Relaxed point defects in CoRu3Si4 (Im-3m)

Each is one defect in a periodic cell, named by the atoms that it adds and removes. Nearby atoms may have rearranged, and its site needn't be the most stable one. Unless it was free, the lattice is the bulk crystal's, which may come from another functional.

One Co vacancy (Co7Ru24Si32, net moment 4.6 μB), relaxed in r2SCAN:
63
Lattice="5.7792 5.7792 -5.7792 5.7792 5.7792 5.7792 5.7792 -5.7792 5.7792" pbc="T T T"
Si 4.394 4.394 -4.394
Co 2.89 2.89 -2.89
Ru 5.779 2.886 -2.886
Ru 5.779 5.779 -2.865
Si 4.335 1.454 -1.454
Si 7.223 1.454 -1.454
Si 1.386 1.386 -1.386
Si 4.325 4.325 -1.444
Si 7.233 4.325 -1.444
Si 7.233 7.233 -1.444
Ru 2.914 0 0
Co 5.779 0 0
Ru 8.644 0 0
Ru 2.893 2.893 0
Ru 5.779 2.89 0
Ru 8.666 2.893 0
Co 5.779 5.779 0
Ru 8.669 5.779 0
Ru 8.666 8.666 0
Si 1.386 -1.386 1.386
Si 1.386 1.386 1.386
Si 10.173 1.386 1.386
Si 4.325 4.325 1.444
Si 7.233 4.325 1.444
Si 7.233 7.233 1.444
Si 4.335 -1.454 1.454
Si 7.223 -1.454 1.454
Si 4.335 1.454 1.454
Si 7.223 1.454 1.454
Si 10.105 4.335 1.454
Si 10.105 7.223 1.454
Co 2.89 -2.89 2.89
Ru 5.779 -2.886 2.886
Ru 2.893 0 2.893
Ru 5.779 0 2.89
Ru 8.666 0 2.893
Co 2.89 2.89 2.89
Ru 5.779 2.886 2.886
Co 8.669 2.89 2.89
Ru 11.558 2.893 2.893
Ru 5.779 5.779 2.865
Ru 8.672 5.779 2.886
Ru 11.558 5.779 2.89
Si 4.325 -1.444 4.325
Si 7.233 -1.444 4.325
Si 4.325 1.444 4.325
Si 7.233 1.444 4.325
Si 10.105 1.454 4.335
Si 10.115 4.325 4.325
Si 13.002 4.325 4.325
Si 4.394 -4.394 4.394
Si 4.394 4.394 4.394
Si 7.165 4.394 4.394
Ru 5.779 -2.865 5.779
Co 5.779 0 5.779
Ru 8.669 0 5.779
Ru 5.779 2.865 5.779
Ru 8.672 2.886 5.779
Ru 11.558 2.89 5.779
Si 7.233 -1.444 7.233
Si 7.233 1.444 7.233
Si 10.105 1.454 7.223
Ru 8.666 0 8.666

One Ru vacancy (Co8Ru23Si32, net moment 5.5 μB), relaxed in r2SCAN:
63
Lattice="5.7792 5.7792 -5.7792 5.7792 5.7792 5.7792 5.7792 -5.7792 5.7792" pbc="T T T"
Co 2.89 2.89 -2.89
Ru 5.779 2.89 -2.89
Si 4.322 1.444 -1.442
Si 7.236 1.444 -1.442
Si 7.236 4.335 -1.442
Si 10.102 4.337 -1.444
Si 10.123 7.212 -1.432
Ru 2.89 0 0
Co 5.779 0.002 0.002
Ru 8.669 0 0
Ru 2.89 2.89 0.025
Ru 5.779 2.89 0.001
Ru 8.669 2.89 0.025
Ru 11.558 2.89 0.009
Co 5.779 5.777 0.002
Ru 8.669 5.779 0
Ru 8.669 8.669 -0.025
Si 4.322 -1.442 1.444
Si 7.236 -1.442 1.444
Si 4.344 1.432 1.432
Si 7.215 1.432 1.432
Si 7.215 4.347 1.432
Si 7.236 7.221 1.444
Si 10.102 7.223 1.442
Si 10.168 1.525 1.525
Si 12.949 1.525 1.525
Si 10.168 4.255 1.525
Si 12.949 4.255 1.525
Co 2.89 -2.89 2.89
Ru 5.779 -2.89 2.89
Ru 2.89 0.025 2.89
Ru 5.779 0.001 2.89
Ru 8.669 0.025 2.89
Ru 11.558 0.009 2.89
Co 2.899 2.89 2.89
Ru 5.779 2.89 2.89
Co 8.66 2.89 2.89
Ru 5.779 5.779 2.89
Ru 8.669 5.755 2.89
Ru 11.558 5.77 2.89
Si 7.236 -1.442 4.335
Si 10.102 -1.444 4.337
Si 7.215 1.432 4.347
Si 10.168 1.525 4.255
Si 12.949 1.525 4.255
Si 7.215 4.347 4.347
Si 10.168 4.255 4.255
Si 12.949 4.255 4.255
Si 15.902 4.347 4.347
Si 7.236 7.221 4.335
Si 15.881 7.221 4.335
Co 5.779 0.002 5.777
Ru 8.669 0 5.779
Ru 5.779 2.89 5.779
Ru 8.669 2.89 5.755
Ru 11.558 2.89 5.77
Co 5.779 5.777 5.777
Si 10.123 -1.432 7.212
Si 7.236 1.444 7.221
Si 10.102 1.442 7.223
Si 7.236 4.335 7.221
Si 15.881 4.335 7.221
Ru 8.669 -0.025 8.669

One Si vacancy (Co8Ru24Si31, net moment 5 μB), relaxed in r2SCAN:
63
Lattice="5.7792 5.7792 -5.7792 5.7792 5.7792 5.7792 5.7792 -5.7792 5.7792" pbc="T T T"
Si 4.344 4.344 -4.331
Ru 5.747 5.747 -2.837
Si 7.249 7.249 -1.551
Si 4.334 4.334 -1.445
Si 7.224 4.331 -1.441
Si 1.42 1.42 -1.338
Ru 2.922 2.922 -0.053
Ru 8.666 0 0
Ru 5.786 2.877 0.005
Ru 8.662 2.884 0.013
Co 5.775 5.775 0.023
Ru 8.656 5.784 0.007
Ru 8.668 8.668 0.002
Si 1.42 -1.338 1.42
Si 7.224 1.445 1.445
Si 10.22 1.42 1.42
Si 4.325 4.325 1.441
Si 7.222 4.334 1.446
Si 10.11 4.338 1.445
Si 7.224 7.224 1.445
Si 10.114 7.226 1.443
Si 4.228 1.47 1.47
Ru 2.922 -0.053 2.922
Ru 5.786 0.005 2.877
Ru 8.662 0.013 2.884
Co 2.933 2.933 2.933
Ru 5.782 2.889 2.889
Co 8.646 2.894 2.894
Ru 11.506 2.922 2.922
Ru 5.78 5.78 2.887
Ru 8.664 5.792 2.883
Ru 11.564 5.786 2.877
Co 8.673 8.673 2.867
Ru 11.571 8.662 2.884
Si 4.344 -4.331 4.344
Si 4.334 -1.445 4.334
Si 7.224 -1.441 4.331
Si 4.325 1.441 4.325
Si 7.222 1.446 4.334
Si 10.11 1.445 4.338
Si 4.334 4.334 4.334
Si 7.228 4.344 4.344
Si 10.114 4.334 4.334
Si 13 4.325 4.325
Si 10.117 7.224 4.331
Si 13.005 7.222 4.334
Ru 5.747 -2.837 5.747
Co 5.736 5.736 5.736
Ru 8.722 5.747 5.747
Co 5.775 0.023 5.775
Ru 8.656 0.007 5.784
Ru 5.78 2.887 5.78
Ru 8.664 2.883 5.792
Ru 11.564 2.877 5.786
Co 11.581 5.775 5.775
Si 7.249 -1.551 7.249
Si 7.224 1.445 7.224
Si 10.114 1.443 7.226
Si 10.117 4.331 7.224
Si 13.005 4.334 7.222
Ru 8.668 0.002 8.668
Co 8.673 2.867 8.673
Ru 11.571 2.884 8.662
